Relaxed crystal structures

NiPt2 (P-3m1), relaxed in r2SCAN:
{"group": "P-3m1", "cell": {"a": 2.737, "c": 6.531}, "sites": [["Ni", "1a", 0, 0, 0], ["Pt", "2d", "1/3", "2/3", 0.314]]}

Pt3Hg2Se (I4/mmm), relaxed in r2SCAN:
{"group": "I4/mmm", "cell": {"a": 4.1, "c": 27.006}, "sites": [["Pt", "4c", 0, 0.5, 0], ["Pt", "8g", 0, 0.5, 0.1555], ["Hg", "4e", 0, 0, 0.075], ["Hg", "4e", 0, 0, 0.4227], ["Se", "4e", 0, 0, 0.2086]]}

PtHg (P4/mmm), relaxed in r2SCAN:
{"group": "P4/mmm", "cell": {"a": 3.002, "c": 3.906}, "sites": [["Pt", "1a", 0, 0, 0], ["Hg", "1d", 0.5, 0.5, 0.5]]}

WPt10Au4 (C2/m), relaxed in r2SCAN:
{"group": "C2/m", "cell": {"a": 4.882, "b": 8.445, "c": 11.635, "beta": 97.95}, "sites": [["W", "2a", 0, 0, 0], ["Pt", "4g", 0, 0.3321, 0], ["Pt", "4i", 0.3934, 0, 0.1911], ["Pt", "8j", 0.3997, 0.338, 0.1914], ["Pt", "4i", 0.8035, 0, 0.3935], ["Au", "8j", 0.8006, 0.3346, 0.3973]]}

Ni2Pd2Pt (R-3m), relaxed in r2SCAN:
{"group": "R-3m", "cell": {"a": 2.718, "c": 32.028}, "sites": [["Pt", "3a", 0, 0, 0], ["Pd", "6c", 0, 0, 0.2034], ["Ni", "6c", 0, 0, 0.3995]]}

CoPt3Cu (R3m), relaxed in r2SCAN:
{"group": "R3m", "cell": {"a": 2.715, "c": 32.72}, "sites": [["Pt", "3a", 0, 0, 0], ["Pt", "3a", 0, 0, 0.2031], ["Co", "3a", 0, 0, 0.3979], ["Cu", "3a", 0, 0, 0.6008], ["Pt", "3a", 0, 0, 0.7947]]}

RhPt2Cu (R-3m), relaxed in r2SCAN:
{"group": "R-3m", "cell": {"a": 2.723, "c": 52.626}, "sites": [["Pt", "6c", 0, 0, 0.0635], ["Pt", "6c", 0, 0, 0.1897], ["Rh", "6c", 0, 0, 0.3133], ["Cu", "6c", 0, 0, 0.4371]]}

Co2Pt5Cu2 (P-3m1), relaxed in r2SCAN:
{"group": "P-3m1", "cell": {"a": 2.708, "c": 19.458}, "sites": [["Pt", "1a", 0, 0, 0], ["Co", "2d", "1/3", "2/3", 0.1099], ["Pt", "2d", "1/3", "2/3", 0.7819], ["Cu", "2c", 0, 0, 0.3293], ["Pt", "2d", "1/3", "2/3", 0.4373]]}

Pt12Cu8Be (C2/m), relaxed in r2SCAN:
{"group": "C2/m", "cell": {"a": 4.721, "b": 8.174, "c": 15.049, "beta": 96}, "sites": [["Be", "2a", 0, 0, 0], ["Cu", "4g", 0, 0.3335, 0], ["Pt", "4i", 0.7161, 0, 0.1354], ["Pt", "8j", 0.7094, 0.3356, 0.1353], ["Cu", "4i", 0.4261, 0, 0.2781], ["Cu", "8j", 0.426, 0.3331, 0.2782], ["Pt", "4i", 0.1399, 0, 0.4188], ["Pt", "8j", 0.1396, 0.3333, 0.4185]]}

RhPt2Cu (Cmmm), relaxed in r2SCAN:
{"group": "Cmmm", "cell": {"a": 5.411, "b": 7.669, "c": 2.706}, "sites": [["Rh", "2a", 0, 0, 0], ["Pt", "4f", 0.25, 0.25, 0.5], ["Cu", "2b", 0.5, 0, 0]]}

RhPt2Cu (P4/mmm), relaxed in r2SCAN:
{"group": "P4/mmm", "cell": {"a": 2.741, "c": 7.498}, "sites": [["Cu", "1a", 0, 0, 0], ["Rh", "1b", 0, 0, 0.5], ["Pt", "2h", 0.5, 0.5, 0.2409]]}
